Relaxed structures from a DFT study of an O vacancy near the interface of HfO2/SiO2 on Si(001)

They can include metastable forms and reference structures, such as a clean host or a free molecule. Learned potentials proposed many of the starting structures, and made any amorphous part.

A reaction's end (H5Hf33O129Si122, charge +1), relaxed in r2SCAN:
289
Lattice="10.8885 0 0 0 10.8885 0 1.0762 -0.3654 37.9438" pbc="T T T"
O 2.896 2.709 0.088
O 8.373 8.118 0.162
Si 4.064 3.845 0.291
Si 9.526 9.261 0.265
Si 1.636 1.719 0.425
Si 2.047 7.036 0.395
Si 4.139 9.378 0.402
Si 7.54 1.789 0.549
Si 7.252 6.98 0.478
Si 9.215 3.569 0.59
Si 2.868 0.039 1.609
Si 5.712 2.773 1.645
Si 0.283 8.132 1.553
Si 8.524 0.015 1.695
Si 3.065 5.445 1.727
Si 5.675 8.192 1.724
Si 0.138 2.762 1.843
Si 8.346 5.383 1.777
Si 4.306 1.373 2.971
Si 9.816 6.782 2.997
Si 1.571 9.524 2.999
Si 7.072 9.57 3.032
Si 1.589 4.149 3.074
Si 6.964 4.103 3.145
Si 4.385 6.802 3.118
Si 9.818 1.29 3.181
Si 5.667 0.022 4.375
Si 2.962 2.731 4.373
Si 8.383 2.703 4.429
Si 0.246 5.484 4.442
Si 2.952 8.182 4.382
Si 8.435 8.162 4.361
Si 5.681 5.462 4.525
Si 0.288 10.831 4.485
Si 1.637 1.365 5.783
Si 7.015 1.361 5.774
Si 4.284 4.078 5.794
Si 9.763 4.084 5.772
Si 1.603 6.841 5.779
Si 7.09 6.833 5.798
Si 4.322 9.539 5.758
Si 9.766 9.493 5.788
Si 8.393 -0.007 7.108
Si 0.244 2.722 7.129
Si 5.668 2.726 7.131
Si 2.942 5.466 7.131
Si 5.694 8.186 7.134
Si 2.983 0.012 7.154
Si 8.423 5.445 7.159
Si 0.237 8.155 7.157
Si 4.344 1.376 8.518
Si 9.746 1.356 8.474
Si 1.591 4.111 8.488
Si 7.027 4.079 8.494
Si 4.324 6.805 8.49
Si 9.774 6.804 8.532
Si 1.599 9.525 8.495
Si 7.058 9.544 8.501
Si 11.085 -0.026 9.828
Si 8.374 2.703 9.848
Si 2.983 2.78 9.834
Si 5.722 0.022 9.864
Si 5.676 5.442 9.86
Si 11.126 5.439 9.881
Si 2.978 8.176 9.854
Si 8.396 8.173 9.875
Si 1.589 1.377 11.073
Si 9.709 4.082 11.193
Si 1.61 6.817 11.217
Si 7.016 6.814 11.222
Si 4.379 9.534 11.195
Si 7.053 1.355 11.286
Si 4.343 4.101 11.272
Si 9.733 9.532 11.268
Si 2.993 0.083 12.404
Si 11.085 2.652 12.43
Si 2.989 5.51 12.604
Si 8.365 5.458 12.576
Si 5.704 8.18 12.629
Si 11.135 8.169 12.581
Si 8.354 -0.042 12.696
Si 5.703 2.724 12.659
Si 1.55 4.038 13.71
Si 1.692 9.604 13.749
Si 4.304 1.309 13.936
Si 9.809 1.323 13.927
Si 9.756 6.812 13.938
Si 7.037 4.119 14.03
Si 4.274 6.919 14.044
Si 7.022 9.481 14.156
Si 2.643 2.513 15.065
Si 10.961 5.178 15.078
Si 0.579 0.182 15.166
Si 8.752 2.966 15.19
Si 3.299 8.77 15.227
Si 5.115 10.397 15.248
Si 5.869 5.766 15.307
Si 8.257 7.845 15.459
O 1.591 1.386 15.619
O 9.87 4.078 15.691
O 7.079 6.761 15.774
H 0.866 5.804 16.16
O 3.067 3.339 16.402
O 8.195 2.187 16.518
H 5.393 -0.059 16.649
O 11.213 10.243 16.566
O 5.114 5.415 16.712
O 2.506 8.645 16.695
O 8.922 8.11 16.95
Si 1.296 9.356 17.535
Si 2.597 3.389 17.947
O 6.481 3.56 17.883
Si 7.863 2.726 18.004
O 10.033 5.919 17.981
O 1.072 3.98 18.078
Si 5.314 4.654 18.111
Si 9.796 7.51 18.186
O 11.235 8.246 18.235
O 9.224 3.479 18.514
O 2.687 1.904 18.559
O 3.83 4.217 18.636
Si 10.504 4.502 18.633
O 1.972 10.26 18.7
O 7.444 1.52 18.974
O 5.945 5.58 19.287
Si 2.07 0.77 19.508
O 9.011 7.742 19.624
O 0.567 1.294 19.875
O 6.665 10.085 19.98
O 10.725 4.761 20.209
Si 7.531 0.56 20.251
O 9.126 0.268 20.44
Si 6.371 5.195 20.798
O 2.928 0.601 20.867
Si 10.393 1.047 21.038
O 7.818 4.551 21.095
Si 9.192 8 21.215
Hf 5.99 8.808 21.293
O 5.269 4.161 21.432
O 6.356 6.667 21.507
O 7.074 1.221 21.648
O 10.345 8.977 21.595
O 3.239 5.773 21.657
Hf 9.714 4.48 21.805
O 10.026 2.429 21.89
O 4.137 8.249 21.898
O 7.842 8.568 22.04
O 9.324 6.593 22.08
O 1.536 7.715 22.144
O 2.827 3.16 22.163
Si 3.872 4.377 22.179
O 11.059 0.303 22.322
Si 2.998 7.199 22.363
O 5.394 10.281 22.57
Hf 3.127 1.052 22.771
O 11.278 4.828 23.143
Hf 0.682 9.253 23.114
Hf 7.57 6.638 23.31
O 2.577 9.974 23.289
Hf 6.563 0.86 23.524
O 4.884 1.965 23.578
O 1.58 1.834 23.744
O 3.827 4.608 23.842
O 6.455 5.013 23.816
Hf 10.422 1.559 23.929
O 8.845 4.874 23.95
O 8.394 1.993 24.007
O 3.326 7.215 24.043
O 5.867 7.619 24.035
Hf 4.43 9.199 24.108
Hf 1.833 3.846 24.164
Hf 10.409 6.045 24.72
O 11.443 7.844 24.651
O 10.614 10.627 24.726
O 8.708 7.459 24.778
O 6.202 10.155 24.891
Hf 7.495 3.616 25.004
Hf 5.028 5.935 24.963
O 3.699 0.354 25.068
O 10.974 3.089 25.251
O 6.561 1.68 25.547
O 1.357 5.495 25.466
Hf 4.522 2.212 25.71
O 2.697 3.035 25.907
O 5.575 4.026 25.932
Hf 2.129 7.339 25.986
O 3.692 8.784 26.02
O 6.676 6.289 26.319
O 3.736 6.028 26.49
O 8.594 9.779 26.522
O 9.769 6.009 26.604
Hf 6.813 -0.231 26.743
O 1.436 0.795 26.847
Hf 8.28 7.591 26.766
Hf 10.509 10.448 26.776
O 7.978 3.767 26.905
O 1.251 9.133 26.862
Hf 3.003 10.489 26.888
O 9.909 1.475 27.049
Hf 0.905 2.733 27.13
O 4.663 0.913 27.362
O 6.48 8.828 27.547
Hf 6.485 4.92 27.867
O 9.95 7.938 28.039
O 1.922 6.911 28.057
O 7.238 1.141 28.2
O 10.367 3.928 28.22
O 2.202 3.805 28.332
Hf 8.849 2.509 28.387
O 4.863 3.673 28.442
Hf 3.359 5.482 28.429
O 7.991 6.177 28.538
Hf 9.925 5.872 28.745
O 5.188 6.39 28.826
O 2.738 9.717 28.855
O 10.592 10.336 28.877
Hf 11.699 8.518 28.968
Hf 5.566 1.892 29.187
O 0.916 1.853 29.346
O 7.25 3.478 29.399
Hf 5.753 8.322 29.362
O 5.375 10.464 29.659
O 3.704 1.496 29.909
O 11.069 6.936 30.131
Hf 2.33 2.943 30.168
O 9.267 1.91 30.272
O 2.9 5.152 30.369
O 7.354 8.199 30.37
Hf 3.574 10.348 30.501
Hf 10.852 0.507 30.579
O 9.446 4.72 30.756
O 4.365 8.431 30.863
O 0.909 9.366 30.891
O 5.768 2.564 31.235
Hf 7.829 3.32 31.394
O 1.92 0.854 31.626
O 0.974 3.736 31.552
Si 10.498 4.524 31.948
Si 7.67 8.45 31.933
O 3.423 3.436 32.124
O 6.982 4.974 32.095
Hf 11.122 7.914 32.14
O 9.144 7.91 32.215
O 9.844 0.129 32.278
Hf 2.376 5.226 32.275
O 7.423 10.009 32.26
O 2.44 7.205 32.356
Si 4.774 2.651 32.524
O 7.756 1.759 32.606
O 11.21 5.824 32.623
O 3.261 9.844 32.692
O 6.435 7.67 32.762
Si 8.36 0.299 32.895
O 4.23 1.169 32.917
Hf 4.176 7.989 32.919
Si 2.746 0.472 32.995
O 9.745 3.607 33.075
Si 6.254 5.959 33.176
O 5.391 3.355 33.864
O 11.22 8.798 33.908
O 1.957 0.747 34.344
O 2.62 5.184 34.434
O 8.207 0.101 34.517
O 7.308 5.9 34.455
Si 9.968 3.446 34.734
O 3.587 7.61 34.798
H 2.928 4.357 34.866
O 11.507 2.873 35.047
O 9.356 7.481 35.246
O 8.757 2.535 35.253
O 3.405 2.695 35.316
O 9.703 4.927 35.298
Si 10.827 8.18 35.34
Si 5.099 2.825 35.392
O 6.159 1.586 35.525
Si 1.928 1.928 35.458
Si 8.552 6.089 35.467
Si 2.572 6.548 35.462
Si 7.782 1.26 35.556
O 1.047 7.008 35.578
O 5.426 3.84 36.618
O 10.923 9.208 36.611
O 1.894 1.241 36.911
O 2.911 5.894 36.893
O 8.148 0.788 37.043
O 7.909 6.016 36.955
H 5.847 9.58 37.123
H 10.779 3.616 37.2
O 4.126 7.875 37.868

A reaction's end (H5Hf33O129Si122, charge +1), relaxed in r2SCAN:
289
Lattice="10.8885 0 0 0 10.8885 0 1.0762 -0.3654 37.9438" pbc="T T T"
O 2.903 2.707 0.106
O 8.413 8.137 0.173
Si 4.082 3.833 0.272
Si 2.088 7.024 0.341
Si 9.578 9.271 0.275
Si 1.645 1.713 0.43
Si 4.168 9.379 0.396
Si 7.305 6.993 0.517
Si 7.572 1.789 0.567
Si 9.247 3.567 0.605
Si 0.331 8.118 1.538
Si 2.892 0.034 1.607
Si 5.734 2.773 1.641
Si 8.562 0.017 1.706
Si 3.095 5.447 1.706
Si 5.702 8.198 1.729
Si 8.388 5.382 1.8
Si 0.165 2.76 1.86
Si 4.333 1.369 2.968
Si 9.861 6.785 3.002
Si 1.603 9.514 2.995
Si 7.104 9.572 3.037
Si 6.988 4.1 3.147
Si 1.625 4.154 3.068
Si 4.411 6.797 3.111
Si 9.847 1.29 3.197
Si 5.694 0.022 4.376
Si 2.99 2.73 4.37
Si 8.407 2.702 4.435
Si 0.282 5.482 4.445
Si 2.982 8.177 4.381
Si 8.468 8.161 4.361
Si 5.706 5.461 4.524
Si 0.319 10.822 4.486
Si 1.665 1.364 5.781
Si 7.039 1.36 5.779
Si 4.309 4.076 5.794
Si 9.791 4.085 5.772
Si 1.633 6.841 5.782
Si 7.117 6.831 5.796
Si 4.348 9.537 5.757
Si 9.793 9.492 5.791
Si 8.418 -0.008 7.109
Si 0.269 2.718 7.127
Si 5.691 2.725 7.134
Si 2.968 5.464 7.133
Si 5.72 8.184 7.133
Si 3.008 0.01 7.153
Si 8.447 5.444 7.158
Si 0.262 8.153 7.159
Si 4.366 1.376 8.519
Si 9.769 1.356 8.474
Si 1.613 4.109 8.487
Si 7.05 4.079 8.494
Si 4.348 6.805 8.49
Si 9.796 6.804 8.533
Si 1.622 9.525 8.495
Si 7.08 9.543 8.501
Si 11.106 -0.027 9.829
Si 8.395 2.702 9.848
Si 3.003 2.778 9.834
Si 5.742 0.02 9.864
Si 5.698 5.441 9.861
Si 11.146 5.436 9.88
Si 2.999 8.175 9.854
Si 8.417 8.172 9.875
Si 1.608 1.377 11.074
Si 9.727 4.082 11.192
Si 1.629 6.816 11.216
Si 7.035 6.815 11.223
Si 4.397 9.535 11.195
Si 7.071 1.355 11.285
Si 4.362 4.1 11.272
Si 9.752 9.532 11.268
Si 3.011 0.082 12.405
Si 11.1 2.652 12.429
Si 3.005 5.508 12.604
Si 8.384 5.46 12.575
Si 5.719 8.18 12.628
Si 11.152 8.166 12.581
Si 8.37 -0.044 12.696
Si 5.719 2.723 12.658
Si 1.563 4.038 13.71
Si 1.707 9.604 13.748
Si 4.319 1.31 13.94
Si 9.822 1.324 13.926
Si 9.771 6.813 13.941
Si 7.052 4.121 14.026
Si 4.288 6.919 14.044
Si 7.034 9.481 14.155
Si 2.652 2.512 15.064
Si 10.975 5.178 15.08
Si 0.591 0.181 15.162
Si 8.764 2.97 15.186
Si 3.311 8.769 15.229
Si 5.881 5.765 15.305
Si 5.128 10.396 15.25
Si 8.265 7.846 15.458
O 1.604 1.381 15.621
O 9.883 4.077 15.695
O 7.09 6.759 15.777
H 0.879 5.801 16.164
O 3.065 3.342 16.404
O 8.195 2.194 16.512
O 11.218 10.239 16.56
H 5.407 -0.063 16.652
O 5.123 5.409 16.708
O 2.513 8.643 16.696
O 8.925 8.116 16.952
Si 1.3 9.352 17.53
Si 2.591 3.393 17.946
O 6.472 3.549 17.894
Si 7.86 2.723 17.999
O 10.029 5.921 17.98
O 1.066 3.982 18.084
Si 5.309 4.651 18.108
Si 9.796 7.513 18.186
O 11.238 8.244 18.235
O 9.215 3.482 18.517
O 2.68 1.908 18.56
O 3.823 4.222 18.635
Si 10.496 4.504 18.632
O 1.968 10.26 18.698
O 7.452 1.505 18.958
O 5.936 5.577 19.288
Si 2.057 0.771 19.501
O 9.009 7.744 19.624
O 11.44 1.292 19.866
O 6.654 10.081 19.975
Si 7.522 0.556 20.242
O 10.71 4.765 20.211
O 9.114 0.262 20.452
Si 6.348 5.19 20.802
O 2.911 0.603 20.864
Si 10.384 1.048 21.035
O 7.795 4.551 21.109
Si 9.173 7.999 21.216
Hf 5.968 8.805 21.282
O 5.246 4.158 21.437
O 6.327 6.663 21.511
O 7.053 1.227 21.631
O 10.318 8.981 21.61
O 3.22 5.772 21.669
Hf 9.696 4.483 21.803
O 10.013 2.43 21.888
O 4.118 8.248 21.914
O 7.816 8.562 22.034
O 9.303 6.594 22.084
O 2.795 3.164 22.165
Si 3.849 4.373 22.186
O 1.514 7.713 22.153
O 11.062 0.309 22.318
Si 2.977 7.197 22.374
O 5.382 10.276 22.559
Hf 3.093 1.055 22.766
O 11.254 4.835 23.148
Hf 0.663 9.255 23.119
Hf 7.542 6.635 23.308
O 2.558 9.975 23.288
Hf 6.539 0.867 23.504
O 4.856 1.965 23.558
O 1.558 1.841 23.754
O 6.427 5.014 23.828
Hf 10.401 1.567 23.924
O 3.805 4.599 23.853
O 8.372 2.001 23.998
O 8.82 4.879 23.953
O 5.844 7.617 24.045
O 3.303 7.209 24.054
Hf 4.412 9.2 24.102
Hf 1.805 3.852 24.171
Hf 10.387 6.054 24.719
O 11.422 7.851 24.662
O 10.588 10.63 24.715
O 8.682 7.465 24.773
O 6.18 10.165 24.878
Hf 7.473 3.622 25.003
Hf 4.995 5.938 24.979
O 3.675 0.363 25.059
O 10.945 3.093 25.254
O 6.534 1.69 25.53
O 1.331 5.501 25.474
Hf 4.492 2.227 25.685
O 2.668 3.04 25.914
O 5.551 4.03 25.944
Hf 2.114 7.339 26.002
O 3.67 8.795 26.018
O 6.643 6.305 26.329
O 3.718 6.037 26.52
O 8.572 9.783 26.508
O 9.733 6.016 26.602
Hf 6.799 -0.212 26.722
O 1.405 0.8 26.836
Hf 8.254 7.601 26.757
Hf 10.489 10.45 26.762
O 7.947 3.782 26.909
O 1.233 9.14 26.867
Hf 2.979 10.504 26.876
O 9.873 1.475 27.038
Hf 0.882 2.74 27.136
O 4.628 0.946 27.348
O 6.454 8.857 27.543
Hf 6.449 4.939 27.871
O 9.922 7.947 28.03
O 1.897 6.927 28.077
O 7.206 1.156 28.18
O 10.332 3.936 28.214
O 2.162 3.832 28.335
Hf 8.819 2.519 28.366
O 4.827 3.722 28.462
Hf 3.332 5.497 28.491
O 7.958 6.193 28.547
Hf 9.888 5.876 28.739
O 5.169 6.429 28.857
O 2.719 9.749 28.857
O 10.564 10.341 28.861
Hf 11.666 8.52 28.966
Hf 5.528 1.914 29.165
O 0.863 1.87 29.332
O 7.213 3.466 29.393
Hf 5.733 8.357 29.353
O 5.354 10.521 29.647
O 3.654 1.535 29.885
O 11.006 6.942 30.131
Hf 2.276 2.978 30.176
O 9.216 1.905 30.271
O 2.863 5.143 30.41
O 7.33 8.245 30.379
Hf 3.556 10.41 30.482
Hf 10.812 0.498 30.558
O 9.393 4.688 30.754
O 4.368 8.501 30.868
O 11.745 9.36 30.884
O 5.743 2.543 31.224
Hf 7.815 3.223 31.375
O 1.848 0.865 31.608
O 0.903 3.705 31.581
Si 10.428 4.508 31.958
Si 7.612 8.409 31.954
O 3.391 3.422 32.1
O 7.005 4.92 32.102
Hf 11.057 7.909 32.133
O 9.751 0.012 32.203
O 2.414 7.185 32.289
O 9.072 7.856 32.261
Hf 2.259 5.169 32.39
O 7.312 9.923 32.407
Si 4.731 2.624 32.507
O 7.722 1.68 32.595
O 11.12 5.822 32.625
O 6.372 7.53 32.723
O 3.138 9.845 32.69
O 4.172 1.12 32.826
Si 8.319 0.227 32.921
Hf 4.023 8.09 32.899
Si 2.662 0.494 32.982
O 9.701 3.594 33.105
Si 6.517 5.923 33.229
H 5.064 5.759 33.517
O 5.392 3.288 33.836
O 11.253 8.783 33.895
O 1.896 0.728 34.341
O 2.664 5.223 34.309
O 8.28 0.096 34.546
O 7.484 5.893 34.494
Si 10.007 3.422 34.758
O 3.66 7.573 34.759
O 11.532 2.848 35.045
O 3.482 2.492 35.32
O 8.774 2.546 35.282
O 9.82 4.909 35.343
O 9.46 7.478 35.29
Si 5.105 2.772 35.379
Si 2.638 6.44 35.387
Si 10.932 8.185 35.36
O 6.204 1.557 35.51
Si 1.959 1.911 35.469
Si 8.706 6.081 35.545
Si 7.82 1.253 35.579
O 1.152 7.034 35.595
O 5.45 3.798 36.595
O 10.992 9.224 36.623
O 1.877 1.235 36.931
O 2.988 5.862 36.856
O 7.993 6 36.99
O 8.186 0.779 37.062
H 5.888 9.591 37.128
H 10.822 3.604 37.217
O 4.168 7.874 37.843

A reaction's end (H5Hf33O129Si122, charge +1), relaxed in r2SCAN:
289
Lattice="10.8885 0 0 0 10.8885 0 1.0762 -0.3654 37.9438" pbc="T T T"
O 2.868 2.72 0.122
O 8.353 8.119 0.168
Si 4.049 3.846 0.278
Si 9.508 9.261 0.261
Si 1.605 1.727 0.414
Si 2.02 7.028 0.385
Si 4.101 9.357 0.384
Si 7.532 1.791 0.545
Si 7.238 6.973 0.476
Si 9.205 3.57 0.583
Si 2.838 0.029 1.589
Si 5.697 2.771 1.634
Si 0.271 8.139 1.55
Si 8.511 0.017 1.693
Si 3.067 5.459 1.722
Si 5.646 8.18 1.712
Si 0.12 2.764 1.846
Si 8.334 5.379 1.775
Si 4.293 1.361 2.951
Si 9.806 6.778 2.991
Si 1.558 9.523 3
Si 7.049 9.57 3.017
Si 6.95 4.097 3.139
Si 1.579 4.157 3.061
Si 4.374 6.801 3.127
Si 9.803 1.29 3.183
Si 8.418 8.161 4.348
Si 5.651 0.02 4.367
Si 2.95 2.727 4.355
Si 8.369 2.701 4.428
Si 0.236 5.483 4.438
Si 2.939 8.183 4.385
Si 5.674 5.457 4.525
Si 0.275 10.832 4.484
Si 1.628 1.367 5.777
Si 7 1.358 5.769
Si 4.271 4.071 5.785
Si 9.752 4.083 5.768
Si 1.589 6.84 5.777
Si 7.081 6.831 5.795
Si 4.31 9.539 5.757
Si 9.75 9.491 5.78
Si 8.38 -0.009 7.103
Si 0.234 2.721 7.124
Si 5.655 2.724 7.127
Si 2.932 5.462 7.125
Si 5.684 8.184 7.13
Si 2.972 0.014 7.151
Si 8.414 5.445 7.155
Si 0.222 8.155 7.153
Si 4.333 1.376 8.517
Si 9.735 1.355 8.468
Si 1.581 4.109 8.485
Si 7.016 4.078 8.489
Si 4.314 6.802 8.484
Si 9.763 6.803 8.531
Si 1.587 9.525 8.49
Si 7.047 9.542 8.498
Si 11.074 -0.026 9.824
Si 8.364 2.702 9.844
Si 2.973 2.779 9.832
Si 2.967 8.175 9.848
Si 5.712 0.02 9.862
Si 5.667 5.441 9.856
Si 11.117 5.438 9.879
Si 8.386 8.173 9.873
Si 1.579 1.376 11.07
Si 9.7 4.08 11.19
Si 1.602 6.817 11.214
Si 7.006 6.813 11.22
Si 4.369 9.532 11.192
Si 7.044 1.355 11.282
Si 4.334 4.101 11.27
Si 9.724 9.532 11.265
Si 2.984 0.082 12.401
Si 11.076 2.652 12.428
Si 2.981 5.511 12.602
Si 8.357 5.458 12.573
Si 5.695 8.179 12.628
Si 11.127 8.169 12.578
Si 8.346 -0.042 12.694
Si 5.694 2.724 12.656
Si 1.542 4.038 13.707
Si 1.684 9.604 13.748
Si 4.295 1.308 13.933
Si 9.801 1.323 13.926
Si 9.749 6.813 13.935
Si 7.029 4.119 14.028
Si 4.267 6.917 14.045
Si 7.015 9.48 14.154
Si 2.636 2.514 15.063
Si 10.954 5.179 15.074
Si 0.573 0.183 15.165
Si 8.745 2.967 15.186
Si 3.292 8.77 15.225
Si 5.108 10.397 15.245
Si 5.863 5.765 15.308
Si 8.252 7.845 15.46
O 1.583 1.387 15.617
O 9.862 4.08 15.687
O 7.073 6.762 15.771
H 0.858 5.805 16.157
O 3.063 3.34 16.4
O 8.189 2.189 16.515
H 5.385 -0.058 16.646
O 11.209 10.245 16.567
O 5.115 5.413 16.716
O 2.5 8.647 16.693
O 8.917 8.106 16.952
Si 1.292 9.358 17.535
Si 2.595 3.389 17.946
O 6.481 3.558 17.891
Si 7.864 2.724 18.004
O 10.032 5.919 17.985
O 1.071 3.982 18.078
Si 5.314 4.653 18.116
Si 9.793 7.51 18.189
O 11.232 8.248 18.234
O 9.225 3.478 18.512
O 2.684 1.903 18.557
O 3.829 4.215 18.636
Si 10.504 4.502 18.636
O 1.969 10.26 18.7
O 7.452 1.513 18.968
O 5.943 5.579 19.293
Si 2.069 0.77 19.509
O 9.012 7.745 19.629
O 0.568 1.294 19.879
O 6.669 10.083 19.981
Si 7.535 0.558 20.249
O 10.725 4.759 20.212
O 9.129 0.265 20.447
Si 6.375 5.193 20.804
O 2.93 0.602 20.867
Si 10.396 1.046 21.044
O 7.822 4.548 21.097
Si 9.195 7.999 21.22
Hf 5.995 8.807 21.296
O 5.276 4.159 21.441
O 6.361 6.665 21.514
O 7.075 1.226 21.641
O 10.351 8.972 21.603
O 3.249 5.772 21.67
Hf 9.717 4.479 21.81
O 10.03 2.428 21.895
O 4.145 8.248 21.911
O 7.845 8.569 22.045
O 9.325 6.591 22.084
O 2.833 3.161 22.17
Si 3.881 4.375 22.192
O 1.544 7.712 22.155
O 11.062 0.301 22.328
Si 3.006 7.197 22.376
O 5.399 10.284 22.568
Hf 3.131 1.051 22.772
O 11.283 4.826 23.148
Hf 0.689 9.252 23.122
Hf 7.572 6.637 23.317
O 2.583 9.975 23.292
Hf 6.569 0.866 23.518
O 4.889 1.967 23.577
O 1.586 1.832 23.746
O 6.459 5.012 23.831
Hf 10.429 1.56 23.937
O 3.834 4.604 23.855
O 8.401 1.996 24.009
O 8.851 4.877 23.955
O 5.873 7.619 24.047
O 3.334 7.212 24.054
Hf 4.439 9.2 24.112
Hf 1.838 3.845 24.172
Hf 10.421 6.049 24.72
O 11.453 7.848 24.662
O 10.626 10.629 24.735
O 8.718 7.463 24.777
O 6.215 10.162 24.883
Hf 7.504 3.621 25.015
Hf 5.029 5.936 24.983
O 3.708 0.355 25.069
O 10.982 3.086 25.26
O 6.571 1.685 25.546
O 1.365 5.496 25.469
Hf 4.527 2.218 25.707
O 2.703 3.031 25.911
O 5.581 4.026 25.95
Hf 2.145 7.336 26.001
O 3.704 8.787 26.024
O 6.684 6.295 26.328
O 3.747 6.033 26.514
O 8.608 9.784 26.52
O 9.774 6.011 26.603
Hf 6.835 -0.208 26.728
Hf 8.294 7.595 26.763
Hf 10.523 10.448 26.785
O 1.446 0.797 26.857
O 7.983 3.773 26.916
O 1.269 9.138 26.871
Hf 3.017 10.494 26.889
O 9.915 1.473 27.06
Hf 0.917 2.737 27.143
O 4.675 0.923 27.361
O 6.485 8.85 27.534
Hf 6.491 4.93 27.881
O 9.962 7.947 28.031
O 1.931 6.921 28.071
O 7.243 1.146 28.205
O 10.375 3.929 28.22
O 2.21 3.828 28.329
Hf 8.858 2.513 28.397
O 4.87 3.697 28.476
Hf 3.367 5.501 28.486
O 8.002 6.186 28.543
Hf 9.933 5.873 28.744
O 5.205 6.421 28.843
O 2.765 9.72 28.862
O 10.609 10.337 28.888
Hf 0.821 8.518 28.972
Hf 5.573 1.902 29.193
Hf 5.773 8.356 29.337
O 0.931 1.865 29.358
O 7.26 3.479 29.408
O 5.371 10.472 29.682
O 3.698 1.504 29.895
O 11.063 6.94 30.128
Hf 2.345 2.983 30.173
O 9.279 1.902 30.278
O 7.375 8.236 30.341
O 2.899 5.157 30.403
Hf 3.559 10.386 30.508
Hf 10.87 0.512 30.582
O 9.456 4.707 30.747
O 4.375 8.431 30.869
O 0.946 9.348 30.894
O 5.787 2.531 31.236
Hf 7.839 3.309 31.408
O 1.949 0.799 31.629
O 0.979 3.699 31.587
Si 10.505 4.51 31.942
Si 7.686 8.449 31.911
O 3.439 3.397 32.088
O 6.975 4.96 32.101
Hf 11.131 7.892 32.133
O 9.154 7.903 32.201
O 9.859 0.106 32.275
O 7.433 9.998 32.275
Hf 2.376 5.165 32.404
O 2.466 7.184 32.384
Si 4.781 2.62 32.521
O 7.777 1.744 32.612
O 11.204 5.816 32.612
O 6.44 7.65 32.711
Hf 4.192 7.967 32.798
O 3.275 9.804 32.761
Si 8.38 0.285 32.902
O 4.24 1.127 32.894
Si 2.752 0.444 33.02
O 9.732 3.609 33.071
Si 6.245 5.949 33.175
O 5.398 3.333 33.849
O 11.242 8.737 33.921
O 1.923 0.734 34.338
O 2.57 5.176 34.379
O 8.234 0.09 34.523
O 7.282 5.907 34.463
Si 9.979 3.443 34.73
O 11.511 2.873 35.038
O 3.546 7.554 34.987
O 9.318 7.485 35.244
O 3.467 2.529 35.328
O 8.774 2.529 35.256
O 9.689 4.925 35.289
Si 1.944 1.934 35.447
Si 5.091 2.805 35.379
Si 10.804 8.149 35.352
O 6.184 1.585 35.517
Si 8.536 6.081 35.465
Si 2.436 6.323 35.474
Si 7.797 1.256 35.553
O 11.866 6.95 35.647
H 3.959 7.915 35.799
O 5.418 3.822 36.611
O 10.906 9.197 36.607
O 1.851 1.257 36.913
O 2.832 5.809 36.945
O 8.157 0.777 37.042
O 7.896 6.006 36.955
H 5.82 9.567 37.11
H 10.774 3.62 37.197
O 4.098 7.86 37.731
